Relaxed crystal structures

V2IrC (R-3m), relaxed in r2SCAN:
{"group": "R-3m", "cell": {"a": 2.838, "c": 19.632}, "sites": [["C", "3a", 0, 0, 0], ["Ir", "3b", 0, 0, 0.5], ["V", "6c", 0, 0, 0.2756]]}

LuWC2 (R-3m), relaxed in r2SCAN:
{"group": "R-3m", "cell": {"a": 3.185, "c": 16.171}, "sites": [["Lu", "3a", 0, 0, 0], ["W", "3b", 0, 0, 0.5], ["C", "6c", 0, 0, 0.2408]]}

HfNbC2 (P63/mmc), relaxed in r2SCAN:
{"group": "P6_3/mmc", "cell": {"a": 3.218, "c": 21.406}, "sites": [["Hf", "4f", "1/3", "2/3", 0.5623], ["Nb", "4e", 0, 0, 0.1846], ["C", "2a", 0, 0, 0], ["C", "2d", "1/3", "2/3", 0.75], ["C", "4f", "1/3", "2/3", 0.1273]]}
